Relaxed crystal structures

GaRhF6 (P-31m), relaxed in r2SCAN:
{"group": "P-31m", "cell": {"a": 4.914, "c": 5.384}, "sites": [["Ga", "1a", 0, 0, 0], ["Rh", "1b", 0, 0, 0.5], ["F", "6k", 0.2891, 0, 0.2388]]}

GaRhF6 (P21/c), relaxed in r2SCAN:
{"group": "P2_1/c", "cell": {"a": 36.054, "b": 4.914, "c": 5.266, "beta": 95.73}, "sites": [["Ga", "2a", 0, 0, 0], ["Ga", "4e", 0.0998, 0.0001, 0.0184], ["Ga", "4e", 0.1993, -0.0005, 0.0351], ["Rh", "4e", 0.2996, 0.0009, 0.0316], ["Rh", "4e", 0.3998, -0.0003, 0.0146], ["Rh", "2b", 0.5, 0, 0], ["F", "4e", 0.0119, 0.1917, 0.3093], ["F", "4e", 0.0878, 0.3083, 0.2091], ["F", "4e", 0.1116, 0.8082, 0.3276], ["F", "4e", 0.2118, 0.1957, 0.3418], ["F", "4e", 0.1868, 0.6936, 0.2271], ["F", "4e", 0.2829, 0.3352, 0.1964], ["F", "4e", 0.316, 0.8343, 0.3661], ["F", "4e", 0.4165, 0.1668, 0.3483], ["F", "4e", 0.383, 0.6669, 0.1811], ["F", "4e", 0.4832, 0.3331, 0.1663], ["F", "4e", 0.0499, 0.8797, 0.0091], ["F", "4e", 0.1496, 0.1225, 0.0271], ["F", "4e", 0.2484, 0.8574, 0.0461], ["F", "4e", 0.3496, 0.1628, 0.0214], ["F", "4e", 0.4499, 0.8357, 0.0075]]}

GaRhF6 (Imma), relaxed in r2SCAN:
{"group": "Imma", "cell": {"a": 7.218, "b": 7.181, "c": 10.201}, "sites": [["Rh", "4a", 0, 0, 0], ["Ga", "4c", 0.25, 0.25, 0.25], ["F", "4e", 0, 0.25, 0.9189], ["F", "4e", 0, 0.25, 0.3033], ["F", "16j", 0.2006, 0.0626, 0.125]]}

GaRhF6 (P-421m), relaxed in r2SCAN:
{"group": "P-42_1m", "cell": {"a": 4.659, "c": 8.766}, "sites": [["Ga", "2c", 0, 0.5, 0.0741], ["Rh", "2c", 0, 0.5, 0.4198], ["F", "4e", 0.1866, 0.6866, 0.2418], ["F", "4e", 0.2116, 0.7116, 0.9311], ["F", "4e", 0.1995, 0.6995, 0.5896]]}

GaRhF6 (P21/c), relaxed in r2SCAN:
{"group": "P2_1/n", "cell": {"a": 4.974, "b": 5.277, "c": 7.29, "beta": 89.78}, "sites": [["Ga", "2a", 0, 0, 0], ["Rh", "2d", 0, 0, 0.5], ["F", "4e", 0.6298, 0.4676, 0.256], ["F", "4e", 0.1717, 0.3061, 0.0638], ["F", "4e", 0.1854, 0.3203, 0.4369]]}

GaRhF6 (R32), relaxed in r2SCAN:
{"group": "R32", "cell": {"a": 4.901, "c": 133.63}, "sites": [["Ga", "6c", 0, 0, 0.6749], ["Ga", "6c", 0, 0, 0.0246], ["Ga", "6c", 0, 0, 0.3743], ["Ga", "6c", 0, 0, 0.7241], ["Ga", "6c", 0, 0, 0.0738], ["Rh", "6c", 0, 0, 0.4239], ["Rh", "6c", 0, 0, 0.7741], ["Rh", "6c", 0, 0, 0.1244], ["Rh", "6c", 0, 0, 0.4746], ["Rh", "6c", 0, 0, 0.8249], ["F", "9d", 0.6234, 0, 0], ["F", "18f", 0.7099, 0.6667, 0.0164], ["F", "18f", 0.2901, 0.3334, 0.0328], ["F", "18f", 0.3765, 0.0002, 0.0492], ["F", "18f", 0.96, 0.6676, 0.0656], ["F", "18f", 0.0177, 0.3256, 0.0819], ["F", "18f", 0.6631, 0.0011, 0.0989], ["F", "18f", 0.6692, 0.6672, 0.1159], ["F", "18f", 0.3314, 0.3334, 0.1328], ["F", "18f", 0.3353, 0, 0.1498], ["F", "9e", 0.6647, 0, 0.5]]}

GaRhF6 (C2/m), relaxed in r2SCAN:
{"group": "C2/m", "cell": {"a": 12.338, "b": 7.272, "c": 7.331, "beta": 89.69}, "sites": [["Ga", "2b", 0, 0.5, 0], ["Ga", "4e", 0.25, 0.25, 0], ["Rh", "2d", 0, 0.5, 0.5], ["Rh", "4f", 0.25, 0.25, 0.5], ["F", "4i", 0.2187, 0, 0.9454], ["F", "8j", 0.3955, 0.1841, 0.0523], ["F", "4i", 0.2105, 0, 0.5772], ["F", "8j", 0.4014, 0.1999, 0.4303], ["F", "4i", 0.552, 0, 0.2435], ["F", "8j", 0.2076, 0.2, 0.2439]]}

GaRhF6 (P21/c), relaxed in r2SCAN:
{"group": "P2_1/c", "cell": {"a": 21.643, "b": 4.909, "c": 5.266, "beta": 95.84}, "sites": [["Ga", "2a", 0, 0, 0], ["Ga", "4e", 0.1659, -0.0006, 0.0173], ["Rh", "2b", 0.5, 0, 0], ["Rh", "4e", 0.3329, 0.0009, 0.0148], ["F", "4e", 0.0199, 0.6915, 0.8096], ["F", "4e", 0.083, 0.1228, 0.009], ["F", "4e", 0.1449, 0.6933, 0.2089], ["F", "4e", 0.1867, 0.1954, 0.3243], ["F", "4e", 0.2476, 0.6428, 0.5286], ["F", "4e", 0.3051, 0.1646, 0.6793], ["F", "4e", 0.3603, 0.6655, 0.8496], ["F", "4e", 0.4163, 0.1626, 0.0054], ["F", "4e", 0.4721, 0.6665, 0.166]]}
